Relaxed surfaces of TiS2 (C2/m)

Miller indices refer to the conventional cell with roughly a = 17.0 Å, b = 3.4 Å, c = 56.7 Å, beta = 92.2°. A slab's termination, or an adsorbate's site, needn't be the most stable one. Unless it was free, the lattice is the bulk crystal's, which may come from another functional.

A (001) slab (52 S and 26 Ti atoms), relaxed in r2SCAN+rVV10 with the first 66 atoms held:
78
Lattice="3.4112 0 0 -1.7056 8.7436 0 0 0 68.442" pbc="T T F"
S 0 3.019 12.512
S 1.706 8.338 12.826
Ti 1.706 1.323 12.863
S 0 6.563 14.94
Ti 1.706 8.267 15.218
S 1.706 1.252 15.284
S 1.706 4.501 16.936
Ti 0 6.183 17.309
S 1.706 7.875 17.601
S 0 2.337 18.912
Ti 1.706 4.008 19.295
S 0 5.679 19.671
S 1.706 0.157 20.9
Ti 0 1.828 21.277
S 1.706 3.495 21.66
S 1.706 6.726 22.892
Ti 0 8.397 23.266
S 0 1.323 23.643
S 0 4.555 24.884
Ti 1.706 6.226 25.258
S 0 7.897 25.633
S 1.706 2.385 26.876
Ti 0 4.056 27.25
S 1.706 5.727 27.624
S 0 0.215 28.867
Ti 1.706 1.886 29.242
S 0 3.557 29.616
S 0 6.789 30.859
Ti 1.706 8.46 31.233
S 1.706 1.387 31.608
S 1.706 4.619 32.851
Ti 0 6.29 33.225
S 1.706 7.961 33.6
S 0 2.449 34.843
Ti 1.706 4.12 35.217
S 0 5.791 35.591
S 1.706 0.279 36.834
Ti 0 1.95 37.209
S 1.706 3.621 37.583
S 1.706 6.852 38.826
Ti 0 8.523 39.2
S 0 1.451 39.575
S 0 4.682 40.818
Ti 1.706 6.353 41.192
S 0 8.024 41.566
S 1.706 2.512 42.81
Ti 0 4.183 43.184
S 1.706 5.854 43.558
S 0 0.343 44.799
Ti 1.706 2.012 45.176
S 0 3.683 45.55
S 0 6.915 46.782
Ti 1.706 8.581 47.165
S 1.706 1.509 47.542
S 1.706 4.73 48.771
Ti 0 6.401 49.147
S 1.706 8.073 49.53
S 0 2.535 50.841
Ti 1.706 4.227 51.133
S 0 5.908 51.506
S 1.706 0.414 53.158
Ti 0 2.142 53.224
S 1.706 3.846 53.502
Ti 1.706 0.343 55.579
S 0 2.072 55.616
S 1.706 7.391 55.93
S 0 5.565 6.934
Ti 1.706 4.234 7.718
S 0 2.427 7.751
S 1.706 4.443 9.999
Ti 0 2.629 10.097
S 1.706 0.985 10.388
S 1.706 0.68 58.055
Ti 1.706 7.781 58.345
S 0 5.966 58.443
Ti 0 6.175 60.724
S 1.706 7.983 60.691
S 1.706 4.844 61.508
